Relaxed structures: I4/mcm W2B(001) on Cmcm ScGe2(010)

1 cell of W2B(001) on 2 of ScGe2(010), with [100] along [101]; the film is strained by −1.3% and −3.6% in the plane and +2.5% along its normal. The learned potential PET-MAD placed the film on the substrate, for up to three pairs of terminations. DFT then relaxed up to 6 Å on each side of the interface, with the rest of the substrate held and the rest of the film rigid, and the same atoms of each slab alone.

The interface (10 B, 16 Ge, 8 Sc and 20 W atoms), relaxed in r2SCAN+rVV10:
54
Lattice="3.7774 3.8681 0 -3.7774 3.8681 0 0 0 38.4" pbc="T T F"
Sc -0.95 3.869 6.689
Sc 2.828 3.869 6.689
Ge 0.939 1.934 6.907
Ge 0.939 5.802 6.907
Ge -0.946 1.93 8.741
Ge -0.946 5.799 8.741
Sc -2.835 3.862 9.474
Sc 0.942 3.862 9.474
Ge 0.944 1.934 11.626
Ge 0.944 5.802 11.626
Ge -0.944 3.868 11.666
Ge 2.833 3.868 11.666
Sc -0.944 1.934 13.851
Sc -0.944 5.802 13.851
Ge -2.833 3.868 14.541
Ge 0.944 3.868 14.541
Ge -0.944 3.874 16.192
Ge 2.819 3.864 16.211
Sc 0.927 1.914 16.972
Sc 0.945 5.831 16.957
Ge -2.668 3.781 19.109
Ge 0.774 3.993 19.063
Ge -1.014 1.744 19.382
Ge -1.156 5.817 19.382
W -0.639 3.65 21.279
W 2.009 3.669 21.331
W 0.679 6.188 21.303
W 0.668 1.16 21.358
B -1.215 1.75 22.527
B -1.203 5.596 22.466
W -1.806 3.696 23.741
W 0.663 4.993 23.73
W 0.706 2.374 23.75
W 3.183 3.658 23.751
B -1.21 1.748 24.895
B -1.2 5.609 25.043
W 0.643 1.122 26.189
W -0.607 3.643 26.19
W 1.971 3.717 26.184
W 0.726 6.232 26.193
B -1.206 5.613 27.22
B -1.205 1.746 27.534
W 0.726 2.351 28.619
W 3.156 3.64 28.628
W -1.791 3.719 28.626
W 0.643 5.009 28.621
B -1.205 1.744 29.774
B -1.203 5.613 29.89
W 0.679 1.132 31.031
W -0.616 3.675 31.045
W 1.986 3.687 31.047
W 0.692 6.225 31.033
B -1.204 1.746 31.817
B -1.206 5.614 31.814

The strained slab of I4/mcm W2B(001) alone (10 B and 20 W atoms), relaxed in r2SCAN+rVV10:
30
Lattice="3.7774 3.8681 0 -3.7774 3.8681 0 0 0 24" pbc="T T F"
W 0.546 1.132 6.789
W -0.666 3.568 6.79
W 1.932 3.762 6.79
W 0.719 6.197 6.789
B -1.256 5.599 7.723
B -1.256 1.731 8.053
W 0.683 2.334 9.145
W 3.103 3.617 9.148
W -1.838 3.712 9.148
W 0.582 4.995 9.145
B -1.256 1.731 10.264
B -1.256 5.599 10.496
W 0.582 1.113 11.59
W -0.66 3.619 11.584
W 1.925 3.712 11.585
W 0.683 6.217 11.59
B -1.257 5.599 12.613
B -1.256 1.732 12.926
W 0.676 2.337 14.012
W 3.106 3.626 14.021
W -1.841 3.704 14.019
W 0.592 4.995 14.014
B -1.255 1.729 15.167
B -1.254 5.598 15.283
W 0.629 1.118 16.424
W -0.666 3.661 16.438
W 1.936 3.673 16.439
W 0.642 6.211 16.426
B -1.254 1.732 17.21
B -1.257 5.6 17.207

The interface (10 B, 16 Ge, 8 Sc and 20 W atoms), relaxed in r2SCAN+rVV10:
54
Lattice="3.7774 3.8681 0 -3.7774 3.8681 0 0 0 40.32" pbc="T T F"
Ge 0.943 1.933 7.346
Ge 0.943 5.801 7.346
Ge -0.939 3.877 7.353
Ge 2.839 3.877 7.353
Sc -0.946 1.933 9.622
Sc -0.946 5.801 9.622
Ge -2.832 3.868 10.208
Ge 0.945 3.868 10.208
Ge -0.944 3.868 11.924
Ge 2.833 3.868 11.924
Sc 0.944 1.934 12.614
Sc 0.944 5.802 12.614
Ge -0.944 1.934 14.84
Ge -2.833 3.868 14.799
Ge 0.944 3.868 14.799
Ge -0.944 5.802 14.84
Sc -0.939 3.868 16.932
Sc 2.858 3.868 16.943
Ge 0.726 1.958 18.306
Ge 0.73 5.779 18.3
Sc -1.416 3.868 19.965
Sc 2.328 3.867 19.981
Ge 0.488 1.927 20.821
Ge 0.488 5.809 20.813
W 2.378 2.489 22.578
W -2.751 3.863 22.57
W -0.052 3.873 22.57
W 2.366 5.248 22.578
B 0.485 1.933 23.753
B 0.484 5.805 23.811
W -1.388 2.551 24.992
W 1.076 3.852 24.99
W 3.662 3.885 24.995
W -1.423 5.186 24.992
B 0.482 5.803 26.164
B 0.483 1.935 26.302
W 2.411 2.552 27.447
W -2.7 3.833 27.439
W -0.111 3.905 27.441
W 2.331 5.185 27.444
B 0.482 1.934 28.479
B 0.483 5.803 28.793
W -1.363 2.541 29.879
W 1.067 3.83 29.888
W 3.675 3.908 29.886
W -1.447 5.198 29.881
B 0.483 5.801 31.034
B 0.485 1.934 31.15
W 2.38 2.546 32.293
W -2.705 3.864 32.305
W -0.103 3.876 32.306
W 2.367 5.189 32.291
B 0.482 1.935 33.074
B 0.485 5.803 33.077

The interface (10 B, 16 Ge, 8 Sc and 20 W atoms), relaxed in r2SCAN+rVV10:
54
Lattice="3.7774 3.8681 0 -3.7774 3.8681 0 0 0 40.32" pbc="T T F"
Ge 0.943 1.933 7.281
Ge -0.939 3.877 7.289
Ge 2.839 3.877 7.289
Ge 0.943 5.801 7.281
Sc -0.946 1.933 9.557
Sc -0.946 5.801 9.557
Ge -2.832 3.868 10.144
Ge 0.945 3.868 10.144
Ge -0.944 3.868 11.86
Ge 2.833 3.868 11.86
Sc 0.944 1.934 12.55
Sc 0.944 5.802 12.55
Ge -2.833 3.868 14.735
Ge 0.944 3.868 14.735
Ge -0.944 1.934 14.775
Ge -0.944 5.802 14.775
Sc -0.957 3.77 16.918
Sc 2.834 3.967 16.916
Ge 1.09 1.946 17.672
Ge 0.09 5.801 18.421
Ge -0.984 1.947 19.092
Sc 1.091 3.706 20.025
Sc -2.696 4.052 20.006
Ge -0.624 5.76 20.863
B -0.656 1.855 21.244
W 1.193 2.389 22.592
W -1.178 3.751 22.584
W 3.638 3.824 22.592
W 1.265 5.187 22.602
B -0.66 1.855 23.84
B -0.666 5.717 23.826
W 1.204 1.233 25.011
W -0.069 3.769 25.004
W 2.514 3.803 25.011
W 1.241 6.338 25.007
B -0.665 5.721 26.138
B -0.666 1.852 26.342
W 1.299 2.468 27.462
W -1.263 3.859 27.46
W 1.147 5.102 27.46
W -0.066 7.582 27.463
B -0.666 1.849 28.47
B -0.665 5.717 28.853
W 1.167 1.248 29.894
W -0.083 3.726 29.904
W 2.53 3.841 29.901
W 1.282 6.32 29.894
B -0.664 5.716 30.947
B -0.665 1.849 31.234
W 1.299 2.409 32.302
W -1.215 3.823 32.304
W 1.152 5.153 32.302
W -0.112 7.614 32.301
B -0.668 1.849 33.083

The strained slab of I4/mcm W2B(001) alone (10 B and 20 W atoms), relaxed in r2SCAN+rVV10:
30
Lattice="3.7774 3.8681 0 -3.7774 3.8681 0 0 0 25.6" pbc="T T F"
B -0.729 1.869 7.185
W 1.243 2.441 7.963
W -1.299 3.845 7.973
W 3.618 3.762 7.973
W 1.076 5.166 7.963
B -0.729 1.869 9.053
B -0.729 5.738 9.296
W 1.107 1.269 10.359
W -0.149 3.747 10.356
W 2.468 3.861 10.357
W 1.212 6.338 10.358
B -0.729 5.739 11.444
B -0.73 1.869 11.74
W 1.235 2.486 12.802
W -1.327 3.877 12.8
W 1.083 5.12 12.8
W -0.13 7.6 12.803
B -0.73 1.867 13.81
B -0.729 5.736 14.193
W 1.102 1.266 15.234
W -0.147 3.744 15.244
W 2.466 3.86 15.241
W 1.217 6.338 15.234
B -0.728 5.734 16.287
B -0.729 1.867 16.573
W 1.235 2.427 17.642
W -1.279 3.842 17.644
W 3.601 3.764 17.641
W 1.088 5.171 17.642
B -0.733 1.867 18.423
